Relaxed surfaces of Mn4In4AuCuRh6 (P21)

Miller indices refer to the conventional cell with roughly a = 4.5 Å, b = 6.3 Å, c = 17.9 Å, beta = 92.6°. A slab's termination, or an adsorbate's site, needn't be the most stable one. Unless it was free, the lattice is the bulk crystal's, which may come from another functional.

A (001) slab (2 Au, 2 Cu, 8 In, 8 Mn and 12 Rh atoms, net moment 35.6 μB), relaxed in RPBE:
32
Lattice="4.5282 0 0 0 6.3395 0 0 0 30.1946" pbc="T T F"
Au 3.218 0.065 7.128
In 0.953 4.703 7.091
Mn 0.953 1.608 7.311
Cu 3.217 3.134 7.373
Rh 0.956 3.186 9.429
Mn 3.221 4.76 9.517
Rh 0.956 6.317 9.46
In 3.22 1.58 9.566
Mn 0.958 1.584 11.737
In 0.959 4.75 11.732
Rh 3.223 3.189 11.75
Rh 3.223 6.321 11.753
Rh 0.961 0.004 13.969
In 3.225 1.585 13.988
Rh 0.961 3.164 13.967
Mn 3.225 4.754 13.993
Mn 0.963 1.585 16.202
Rh 3.227 3.174 16.226
In 0.963 4.754 16.207
Rh 3.227 6.334 16.227
Rh 0.965 0.019 18.444
Rh 0.965 3.152 18.441
In 3.23 1.581 18.463
Mn 3.23 4.754 18.458
In 0.968 4.749 20.628
Mn 0.968 1.59 20.677
Rh 3.232 3.147 20.734
Rh 3.232 0.016 20.766
Cu 0.971 6.303 22.821
Mn 3.235 4.778 22.884
In 3.235 1.533 23.104
Au 0.97 3.235 23.066

A (001) slab with O added as an adsorbate (4 Au, 4 Cu, 16 In, 16 Mn, 1 O and 24 Rh atoms, net moment 70.9 μB), relaxed in RPBE with the first 32 atoms held:
65
Lattice="4.5282 6.3395 0 -4.5282 6.3395 0 0 0 30.1946" pbc="T T F"
In 0.953 4.703 5.841
In 0.953 11.042 5.841
Au -1.311 6.404 5.878
Au 3.218 6.404 5.878
Mn 0.953 1.608 6.061
Cu -1.311 3.134 6.123
Mn 0.953 7.947 6.061
Cu -1.311 9.473 6.123
Rh 0.956 3.186 8.179
Rh -3.572 6.317 8.21
Rh 0.956 6.317 8.21
Rh 0.956 9.525 8.179
Mn -1.308 4.76 8.267
Mn 3.221 4.76 8.267
In -1.308 7.919 8.316
In 3.22 7.919 8.316
Mn 0.958 1.584 10.487
Rh -1.305 3.189 10.5
In 0.959 4.75 10.482
Rh -1.305 6.321 10.503
Rh 3.223 6.321 10.503
Mn 0.958 7.924 10.487
Rh -1.305 9.528 10.5
In 0.959 11.09 10.482
Rh 0.961 3.164 12.717
Mn -1.303 4.754 12.743
Mn 3.225 4.754 12.743
Rh -3.568 6.343 12.719
Rh 0.961 6.343 12.719
In -1.303 7.924 12.738
In 3.225 7.924 12.738
Rh 0.961 9.504 12.717
Mn 0.959 1.583 14.948
Mn 0.961 7.927 14.945
Rh -1.305 3.17 14.986
In 0.962 4.749 14.951
Rh -1.3 6.332 14.977
Rh 3.224 6.339 14.985
Rh -1.303 9.51 14.978
In 0.959 11.096 14.953
Rh 0.959 3.143 17.186
Mn -1.317 4.755 17.215
Mn 3.219 4.755 17.212
Rh -3.575 6.361 17.19
Rh 0.969 6.36 17.172
In -1.308 7.911 17.212
In 3.222 7.924 17.24
Rh 0.954 9.497 17.187
In 0.912 4.758 19.342
Mn 0.918 1.593 19.435
Mn 0.931 7.923 19.372
In 0.943 11.11 19.379
Rh -1.352 3.171 19.517
Rh -1.329 6.378 19.53
Rh -1.344 9.503 19.467
Rh 3.205 6.343 19.564
Cu 0.763 6.322 21.504
Mn 2.984 4.722 21.625
Cu -3.935 6.246 21.643
Au 0.75 9.429 21.71
Au 0.68 3.34 21.803
Mn -1.576 4.866 21.761
In 3.013 7.882 21.878
In -1.591 7.956 21.867
O -2.382 6.154 22.854

A (001) slab with CO added as an adsorbate (4 Au, 1 C, 4 Cu, 16 In, 16 Mn, 1 O and 24 Rh atoms, net moment 70.2 μB), relaxed in RPBE with the first 32 atoms held:
66
Lattice="4.5282 6.3395 0 -4.5282 6.3395 0 0 0 30.1946" pbc="T T F"
In 0.953 4.703 5.841
In 0.953 11.042 5.841
Au -1.311 6.404 5.878
Au 3.218 6.404 5.878
Mn 0.953 1.608 6.061
Cu -1.311 3.134 6.123
Mn 0.953 7.947 6.061
Cu -1.311 9.473 6.123
Rh 0.956 3.186 8.179
Rh -3.572 6.317 8.21
Rh 0.956 6.317 8.21
Rh 0.956 9.525 8.179
Mn -1.308 4.76 8.267
Mn 3.221 4.76 8.267
In -1.308 7.919 8.316
In 3.22 7.919 8.316
Mn 0.958 1.584 10.487
Rh -1.305 3.189 10.5
In 0.959 4.75 10.482
Rh -1.305 6.321 10.503
Rh 3.223 6.321 10.503
Mn 0.958 7.924 10.487
Rh -1.305 9.528 10.5
In 0.959 11.09 10.482
Rh 0.961 3.164 12.717
Mn -1.303 4.754 12.743
Mn 3.225 4.754 12.743
Rh -3.568 6.343 12.719
Rh 0.961 6.343 12.719
In -1.303 7.924 12.738
In 3.225 7.924 12.738
Rh 0.961 9.504 12.717
Mn 0.961 1.585 14.952
Rh -1.304 3.171 14.974
In 0.959 4.754 14.957
Rh -1.304 6.339 14.979
Rh 3.225 6.334 14.976
Mn 0.96 7.924 14.952
Rh -1.303 9.512 14.976
In 0.963 11.094 14.957
Rh 0.959 3.153 17.194
Mn -1.304 4.753 17.207
Mn 3.224 4.752 17.201
Rh -3.567 6.359 17.194
Rh 0.959 6.359 17.194
In -1.304 7.925 17.219
In 3.225 7.921 17.21
Rh 0.962 9.492 17.194
Mn 0.961 1.588 19.426
In 0.965 4.752 19.379
Mn 0.96 7.927 19.425
In 0.955 11.092 19.379
Rh -1.304 3.149 19.486
Rh -1.304 6.344 19.511
Rh 3.224 6.33 19.495
Rh -1.304 9.517 19.489
Mn -1.303 4.78 21.626
Cu -3.566 6.295 21.57
Cu 0.96 6.295 21.57
Mn 3.225 4.815 21.683
Au 0.953 3.23 21.79
In 3.226 7.848 21.817
In -1.304 7.89 21.809
Au 0.97 9.568 21.79
C 3.228 4.871 23.625
O 3.23 4.906 24.783

A (001) slab (4 Au, 4 Cu, 16 In, 16 Mn and 24 Rh atoms, net moment 71.2 μB), relaxed in RPBE with the first 32 atoms held:
64
Lattice="4.5282 6.3395 0 -4.5282 6.3395 0 0 0 30.1946" pbc="T T F"
In 0.953 4.703 5.841
In 0.953 11.042 5.841
Au -1.311 6.404 5.878
Au 3.218 6.404 5.878
Mn 0.953 1.608 6.061
Cu -1.311 3.134 6.123
Mn 0.953 7.947 6.061
Cu -1.311 9.473 6.123
Rh 0.956 3.186 8.179
Rh -3.572 6.317 8.21
Rh 0.956 6.317 8.21
Rh 0.956 9.525 8.179
Mn -1.308 4.76 8.267
Mn 3.221 4.76 8.267
In -1.308 7.919 8.316
In 3.22 7.919 8.316
Mn 0.958 1.584 10.487
Rh -1.305 3.189 10.5
In 0.959 4.75 10.482
Rh -1.305 6.321 10.503
Rh 3.223 6.321 10.503
Mn 0.958 7.924 10.487
Rh -1.305 9.528 10.5
In 0.959 11.09 10.482
Rh 0.961 3.164 12.717
Mn -1.303 4.754 12.743
Mn 3.225 4.754 12.743
Rh -3.568 6.343 12.719
Rh 0.961 6.343 12.719
In -1.303 7.924 12.738
In 3.225 7.924 12.738
Rh 0.961 9.504 12.717
Mn 0.96 1.584 14.951
Rh -1.304 3.173 14.976
In 0.96 4.754 14.957
Rh -1.304 6.335 14.978
Rh 3.225 6.335 14.977
Mn 0.96 7.924 14.951
Rh -1.304 9.512 14.976
In 0.961 11.094 14.957
Rh 0.961 3.151 17.191
Mn -1.304 4.754 17.207
Mn 3.225 4.754 17.207
Rh -3.568 6.359 17.193
Rh 0.961 6.359 17.193
In -1.304 7.92 17.214
In 3.225 7.92 17.213
Rh 0.96 9.49 17.191
Mn 0.96 1.59 19.428
In 0.96 4.75 19.377
Mn 0.96 7.93 19.428
In 0.961 11.089 19.377
Rh -1.304 3.148 19.484
Rh -1.304 6.355 19.518
Rh 3.225 6.354 19.517
Rh -1.304 9.489 19.484
Mn -1.304 4.779 21.634
Mn 3.225 4.78 21.633
Cu -3.568 6.302 21.57
Cu 0.961 6.302 21.57
Au 0.961 3.238 21.814
Au 0.96 9.577 21.814
In -1.304 7.874 21.85
In 3.225 7.874 21.851
